Relaxed point defects in AgTa3O8 (Ibam)

Each is one defect in a periodic cell, named by the atoms that it adds and removes. Nearby atoms may have rearranged, and its site needn't be the most stable one. Unless it was free, the lattice is the bulk crystal's, which may come from another functional.

One O vacancy (Ag8O63Ta24), relaxed in r2SCAN:
95
Lattice="7.283 0 6.9562 0 0 13.9123 14.566 -10.5227 13.9123" pbc="T T T"
O 2.274 -1.566 4.912
Ta 3.653 -0.012 5.221
O 5.035 -1.492 5.565
O 6.508 -4.63 6.956
Ta 5.566 -2.841 6.956
O 2.761 -0.681 6.956
O 8.705 -3.829 8.319
O 5.035 -1.492 8.348
Ta 3.653 -0.012 8.691
O 5.906 -3.69 8.954
O 2.274 -1.566 9
O 8.165 -4.562 10.423
O 10.899 -3.425 10.449
Ta 9.063 -2.828 10.44
Ta 5.422 -2.446 10.413
O 7.258 -1.843 10.412
O 4.5 -0.714 10.437
O 5.926 -3.709 11.838
O 2.281 -1.593 11.882
Ta 7.296 -5.267 12.164
Ag 10.913 -5.279 12.167
O 8.679 -3.762 12.505
O 5.041 -1.494 12.513
O 14.505 -8.647 13.912
Ta 12.666 -8.053 13.912
O 10.843 -7.113 13.912
O 6.428 -4.557 13.912
O 11.004 -3.408 13.912
Ta 5.559 -2.781 13.912
Ta 9.193 -2.463 13.912
O 7.366 -1.848 13.912
O 2.747 -0.671 13.912
O 13.136 -6.785 15.337
O 8.679 -3.762 15.32
O 5.041 -1.494 15.312
Ag 14.59 -10.517 15.609
Ta 14.585 -5.281 15.627
Ta 7.296 -5.267 15.661
Ag 10.913 -5.279 15.658
O 15.909 -6.782 15.817
O 2.281 -1.593 15.943
O 5.926 -3.709 15.987
O 14.602 -8.626 17.346
O 17.299 -9.876 17.398
Ta 16.469 -8.103 17.352
Ta 12.805 -7.704 17.39
O 10.934 -7.117 17.438
O 13.687 -5.942 17.38
O 8.165 -4.562 17.401
O 10.899 -3.425 17.376
Ta 9.063 -2.828 17.385
Ta 5.422 -2.446 17.411
O 7.258 -1.843 17.412
O 4.5 -0.714 17.388
O 15.926 -6.773 18.749
O 19.547 -8.989 18.791
O 5.906 -3.69 18.871
Ag 10.968 -5.234 19.139
O 16.795 -8.981 19.421
O 13.159 -6.786 19.439
O 8.705 -3.829 19.505
O 19.055 -9.797 20.869
O 14.478 -8.678 20.869
Ta 12.655 -8.046 20.869
Ta 16.307 -7.741 20.869
O 10.828 -7.075 20.869
O 15.419 -6.003 20.869
O 11.009 -3.392 20.869
Ta 9.204 -2.475 20.869
O 7.356 -1.891 20.869
O 16.795 -8.981 22.316
O 13.159 -6.786 22.298
Ag 10.968 -5.234 22.598
O 19.547 -8.989 22.946
O 15.926 -6.773 22.988
O 17.299 -9.876 24.339
Ta 12.805 -7.704 24.347
O 10.934 -7.117 24.299
O 14.602 -8.626 24.391
Ta 16.469 -8.103 24.385
O 13.687 -5.942 24.357
O 19.585 -9.006 25.75
O 15.909 -6.782 25.92
Ag 14.59 -10.517 26.129
Ta 18.192 -10.51 26.092
Ag 21.836 -10.519 26.07
Ta 14.585 -5.281 26.11
O 16.812 -8.97 26.367
O 13.136 -6.785 26.4
O 19.033 -9.78 27.825
Ta 16.253 -7.585 27.825
O 16.812 -8.97 29.282
Ta 18.192 -10.51 29.557
Ag 21.836 -10.519 29.579
O 19.585 -9.006 29.9
